Relaxed crystal structures

MgSnO2(OH)2 (P21/c), relaxed in r2SCAN+rVV10:
{"group": "P2_1/n", "cell": {"a": 6.258, "b": 4.605, "c": 10.178, "beta": 89.21}, "sites": [["Mg", "4e", 0.1252, 0.0474, 0.8657], ["Sn", "4e", 0.6255, 0.0426, 0.8656], ["O", "4e", 0.1272, 0.6929, 0.1948], ["O", "4e", 0.6242, 0.6795, 0.1911], ["O", "4e", 0.1216, 0.2044, 0.057], ["O", "4e", 0.6244, 0.2011, 0.057], ["H", "4e", 0.1237, 0.4067, 0.09], ["H", "4e", 0.624, 0.5094, 0.1275]]}

Mg(OH)F (P-3m1), relaxed in r2SCAN+rVV10:
{"group": "P-3m1", "cell": {"a": 3.088, "c": 8.877}, "sites": [["Mg", "2c", 0, 0, 0.2602], ["O", "2d", "1/3", "2/3", 0.1427], ["H", "2d", "1/3", "2/3", 0.0345], ["F", "2d", "1/3", "2/3", 0.6358]]}

Mg7O6(OH)F (P-3m1), relaxed in r2SCAN+rVV10:
{"group": "P-3m1", "cell": {"a": 2.98, "c": 37.969}, "sites": [["H", "2d", "1/3", "2/3", 0.0083], ["O", "2d", "1/3", "2/3", 0.0336], ["Mg", "2c", 0, 0, 0.0616], ["O", "2d", "1/3", "2/3", 0.9065], ["Mg", "2d", "1/3", "2/3", 0.1254], ["O", "2c", 0, 0, 0.1571], ["Mg", "2d", "1/3", "2/3", 0.8111], ["O", "2d", "1/3", "2/3", 0.2206], ["Mg", "2c", 0, 0, 0.2524], ["O", "2d", "1/3", "2/3", 0.7158], ["Mg", "2d", "1/3", "2/3", 0.3159], ["O", "2c", 0, 0, 0.3477], ["Mg", "2d", "1/3", "2/3", 0.6206], ["O", "2d", "1/3", "2/3", 0.4112], ["Mg", "2c", 0, 0, 0.4431], ["F", "2d", "1/3", "2/3", 0.5319]]}

Mg5O4(OH)F (P-3m1), relaxed in r2SCAN+rVV10:
{"group": "P-3m1", "cell": {"a": 2.988, "c": 57.784}, "sites": [["H", "2d", "1/3", "2/3", 0.0054], ["O", "2d", "1/3", "2/3", 0.022], ["Mg", "2c", 0, 0, 0.0404], ["O", "2d", "1/3", "2/3", 0.9386], ["Mg", "2d", "1/3", "2/3", 0.0823], ["O", "2c", 0, 0, 0.1031], ["Mg", "2d", "1/3", "2/3", 0.876], ["O", "2d", "1/3", "2/3", 0.1448], ["Mg", "2c", 0, 0, 0.1657], ["O", "2d", "1/3", "2/3", 0.8135], ["Mg", "2d", "1/3", "2/3", 0.2074], ["O", "2c", 0, 0, 0.2282], ["Mg", "2d", "1/3", "2/3", 0.7509], ["O", "2d", "1/3", "2/3", 0.2699], ["Mg", "2c", 0, 0, 0.2908], ["O", "2d", "1/3", "2/3", 0.6884], ["Mg", "2d", "1/3", "2/3", 0.3325], ["O", "2c", 0, 0, 0.3534], ["Mg", "2d", "1/3", "2/3", 0.6257], ["F", "2d", "1/3", "2/3", 0.3906], ["H", "2d", "1/3", "2/3", 0.4276], ["O", "2d", "1/3", "2/3", 0.444], ["Mg", "2c", 0, 0, 0.4624], ["F", "2d", "1/3", "2/3", 0.521]]}

Mg9Zn2O10(OH)F (R-3m), relaxed in r2SCAN+rVV10:
{"group": "R-3m", "cell": {"a": 2.983, "c": 172.436}, "sites": [["H", "6c", 0, 0, 0.3352], ["O", "6c", 0, 0, 0.3407], ["Mg", "6c", 0, 0, 0.0136], ["O", "6c", 0, 0, 0.6871], ["Zn", "6c", 0, 0, 0.3611], ["O", "6c", 0, 0, 0.0349], ["Zn", "6c", 0, 0, 0.7088], ["O", "6c", 0, 0, 0.3827], ["Mg", "6c", 0, 0, 0.0562], ["O", "6c", 0, 0, 0.7299], ["Mg", "6c", 0, 0, 0.4035], ["O", "6c", 0, 0, 0.0772], ["Mg", "6c", 0, 0, 0.7509], ["O", "6c", 0, 0, 0.4245], ["Mg", "6c", 0, 0, 0.0982], ["O", "6c", 0, 0, 0.7718], ["Mg", "6c", 0, 0, 0.4455], ["O", "6c", 0, 0, 0.1191], ["Mg", "6c", 0, 0, 0.7928], ["O", "6c", 0, 0, 0.4665], ["Mg", "6c", 0, 0, 0.1401], ["O", "6c", 0, 0, 0.8138], ["Mg", "6c", 0, 0, 0.4875], ["F", "6c", 0, 0, 0.1596]]}

LiMg10O9(OH)F2 (R-3m), relaxed in r2SCAN+rVV10:
{"group": "R-3m", "cell": {"a": 2.984, "c": 172.262}, "sites": [["H", "6c", 0, 0, 0.6685], ["O", "6c", 0, 0, 0.6741], ["Mg", "6c", 0, 0, 0.0136], ["O", "6c", 0, 0, 0.3539], ["Mg", "6c", 0, 0, 0.6943], ["O", "6c", 0, 0, 0.0346], ["Mg", "6c", 0, 0, 0.3749], ["O", "6c", 0, 0, 0.7153], ["Mg", "6c", 0, 0, 0.0556], ["O", "6c", 0, 0, 0.3959], ["Mg", "6c", 0, 0, 0.7363], ["O", "6c", 0, 0, 0.0766], ["Mg", "6c", 0, 0, 0.4169], ["O", "6c", 0, 0, 0.7573], ["Mg", "6c", 0, 0, 0.0976], ["O", "6c", 0, 0, 0.4379], ["Mg", "6c", 0, 0, 0.7782], ["O", "6c", 0, 0, 0.1186], ["Mg", "6c", 0, 0, 0.4589], ["O", "6c", 0, 0, 0.7992], ["Mg", "6c", 0, 0, 0.1396], ["F", "6c", 0, 0, 0.4784], ["Li", "6c", 0, 0, 0.4912], ["F", "6c", 0, 0, 0.1581]]}

LiMg2(OH)2F3 (P3m1), relaxed in r2SCAN+rVV10:
{"group": "P3m1", "cell": {"a": 3.106, "c": 11.898}, "sites": [["F", "1a", 0, 0, 0], ["Li", "1b", "1/3", "2/3", -0.0007], ["H", "1a", 0, 0, 0.1664], ["O", "1a", 0, 0, 0.2469], ["Mg", "1b", "1/3", "2/3", 0.3339], ["F", "1c", "2/3", "1/3", 0.4101], ["F", "1b", "1/3", "2/3", 0.5911], ["Mg", "1c", "2/3", "1/3", 0.6672], ["O", "1a", 0, 0, 0.7543], ["H", "1a", 0, 0, 0.8347]]}

Mg(OH)F (R-3m), relaxed in r2SCAN+rVV10:
{"group": "R-3m", "cell": {"a": 3.105, "c": 25.696}, "sites": [["Mg", "6c", 0, 0, 0.0897], ["O", "6c", 0, 0, 0.3825], ["H", "6c", 0, 0, 0.3451], ["F", "6c", 0, 0, 0.7916]]}

Mg10ZnO10(OH)F (R-3m), relaxed in r2SCAN+rVV10:
{"group": "R-3m", "cell": {"a": 2.979, "c": 171.636}, "sites": [["H", "6c", 0, 0, 0.6684], ["O", "6c", 0, 0, 0.674], ["Zn", "6c", 0, 0, 0.0138], ["O", "6c", 0, 0, 0.3544], ["Mg", "6c", 0, 0, 0.6946], ["O", "6c", 0, 0, 0.035], ["Mg", "6c", 0, 0, 0.3754], ["O", "6c", 0, 0, 0.7157], ["Mg", "6c", 0, 0, 0.0561], ["O", "6c", 0, 0, 0.3964], ["Mg", "6c", 0, 0, 0.7368], ["O", "6c", 0, 0, 0.0772], ["Mg", "6c", 0, 0, 0.4175], ["O", "6c", 0, 0, 0.7579], ["Mg", "6c", 0, 0, 0.0982], ["O", "6c", 0, 0, 0.4386], ["Mg", "6c", 0, 0, 0.779], ["O", "6c", 0, 0, 0.1193], ["Mg", "6c", 0, 0, 0.4597], ["O", "6c", 0, 0, 0.8], ["Mg", "6c", 0, 0, 0.1404], ["O", "6c", 0, 0, 0.4808], ["Mg", "6c", 0, 0, 0.8212], ["F", "6c", 0, 0, 0.16]]}

Mg10ZnO10(OH)F (R3m), relaxed in r2SCAN+rVV10:
{"group": "R3m", "cell": {"a": 2.979, "c": 171.746}, "sites": [["H", "3a", 0, 0, 0.6684], ["O", "3a", 0, 0, 0.674], ["Zn", "3a", 0, 0, 0.0138], ["O", "3a", 0, 0, 0.3544], ["Zn", "3a", 0, 0, 0.6949], ["O", "3a", 0, 0, 0.0356], ["Mg", "3a", 0, 0, 0.3758], ["O", "3a", 0, 0, 0.7161], ["Mg", "3a", 0, 0, 0.0565], ["O", "3a", 0, 0, 0.3968], ["Mg", "3a", 0, 0, 0.7372], ["O", "3a", 0, 0, 0.0775], ["Mg", "3a", 0, 0, 0.4179], ["O", "3a", 0, 0, 0.7582], ["Mg", "3a", 0, 0, 0.0986], ["O", "3a", 0, 0, 0.4389], ["Mg", "3a", 0, 0, 0.7793], ["O", "3a", 0, 0, 0.1197], ["Mg", "3a", 0, 0, 0.46], ["O", "3a", 0, 0, 0.8004], ["Mg", "3a", 0, 0, 0.1407], ["O", "3a", 0, 0, 0.4811], ["Mg", "3a", 0, 0, 0.8215], ["F", "3a", 0, 0, 0.1603], ["H", "3a", 0, 0, 0.3315], ["O", "3a", 0, 0, 0.3259], ["Mg", "3a", 0, 0, 0.9864], ["O", "3a", 0, 0, 0.646], ["Mg", "3a", 0, 0, 0.3056], ["O", "3a", 0, 0, 0.9653], ["Mg", "3a", 0, 0, 0.6249], ["O", "3a", 0, 0, 0.2845], ["Mg", "3a", 0, 0, 0.9442], ["O", "3a", 0, 0, 0.6038], ["Mg", "3a", 0, 0, 0.2635], ["O", "3a", 0, 0, 0.9231], ["Mg", "3a", 0, 0, 0.5828], ["O", "3a", 0, 0, 0.2424], ["Mg", "3a", 0, 0, 0.902], ["O", "3a", 0, 0, 0.5617], ["Mg", "3a", 0, 0, 0.2213], ["O", "3a", 0, 0, 0.881], ["Mg", "3a", 0, 0, 0.5406], ["O", "3a", 0, 0, 0.2003], ["Mg", "3a", 0, 0, 0.8599], ["O", "3a", 0, 0, 0.5195], ["Mg", "3a", 0, 0, 0.1792], ["F", "3a", 0, 0, 0.8403]]}

Mg9Zn2O10(OH)F (P2/m), relaxed in r2SCAN+rVV10:
{"group": "P2/m", "cell": {"a": 5.162, "b": 2.98, "c": 28.957, "beta": 92.63}, "sites": [["Mg", "1a", 0, 0, 0], ["Mg", "1e", 0.5, 0.5, 0], ["O", "2m", 0.3439, 0, 0.0417], ["O", "2n", 0.8439, 0.5, 0.0417], ["Mg", "2m", 0.6879, 0, 0.0834], ["Mg", "2n", 0.1878, 0.5, 0.0834], ["O", "2m", 0.0315, 0, 0.1241], ["O", "2n", 0.5316, 0.5, 0.1241], ["Zn", "2m", 0.3757, 0, 0.1675], ["Zn", "2n", 0.8756, 0.5, 0.1675], ["O", "2m", 0.7204, 0, 0.211], ["O", "2n", 0.2204, 0.5, 0.2109], ["Mg", "2m", 0.0645, 0, 0.2517], ["Mg", "2n", 0.5642, 0.5, 0.2517], ["O", "2m", 0.4082, 0, 0.2934], ["O", "2n", 0.9087, 0.5, 0.2935], ["Mg", "2m", 0.753, 0, 0.3351], ["Mg", "2n", 0.2523, 0.5, 0.3351], ["O", "2m", 0.0974, 0, 0.3772], ["O", "2n", 0.5962, 0.5, 0.3765], ["Mg", "2m", 0.4436, 0, 0.4182], ["Mg", "2n", 0.9388, 0.5, 0.4193], ["O", "2m", 0.7833, 0, 0.4547], ["F", "2n", 0.2842, 0.5, 0.4532], ["H", "2m", 0.7777, 0, 0.4878]]}

Mg9Zn2O10(OH)F (P21/m), relaxed in r2SCAN+rVV10:
{"group": "P2_1/m", "cell": {"a": 11.918, "b": 2.98, "c": 12.583, "beta": 89.87}, "sites": [["Mg", "2e", 0.1857, 0.25, 0.9168], ["Mg", "2e", 0.4356, 0.25, 0.9148], ["Mg", "2e", 0.6787, 0.25, 0.9149], ["Mg", "2e", 0.9434, 0.25, 0.2491], ["Mg", "2e", 0.1808, 0.25, 0.2525], ["Zn", "2e", 0.4377, 0.25, 0.252], ["Mg", "2e", 0.6912, 0.25, 0.2505], ["Zn", "2e", 0.9372, 0.25, 0.5819], ["Mg", "2e", 0.1879, 0.25, 0.5831], ["Mg", "2e", 0.4366, 0.25, 0.5845], ["Mg", "2e", 0.6871, 0.25, 0.5835], ["O", "2e", 0.925, 0.25, 0.085], ["F", "2e", 0.205, 0.25, 0.0834], ["O", "2e", 0.4398, 0.25, 0.0813], ["O", "2e", 0.6893, 0.25, 0.0795], ["O", "2e", 0.9322, 0.25, 0.4165], ["O", "2e", 0.1947, 0.25, 0.4178], ["O", "2e", 0.4386, 0.25, 0.4174], ["O", "2e", 0.6858, 0.25, 0.4156], ["O", "2e", 0.9362, 0.25, 0.7443], ["O", "2e", 0.1873, 0.25, 0.7514], ["O", "2e", 0.4334, 0.25, 0.7516], ["O", "2e", 0.6915, 0.25, 0.7535], ["H", "2e", 0, 0.25, 0.0569]]}
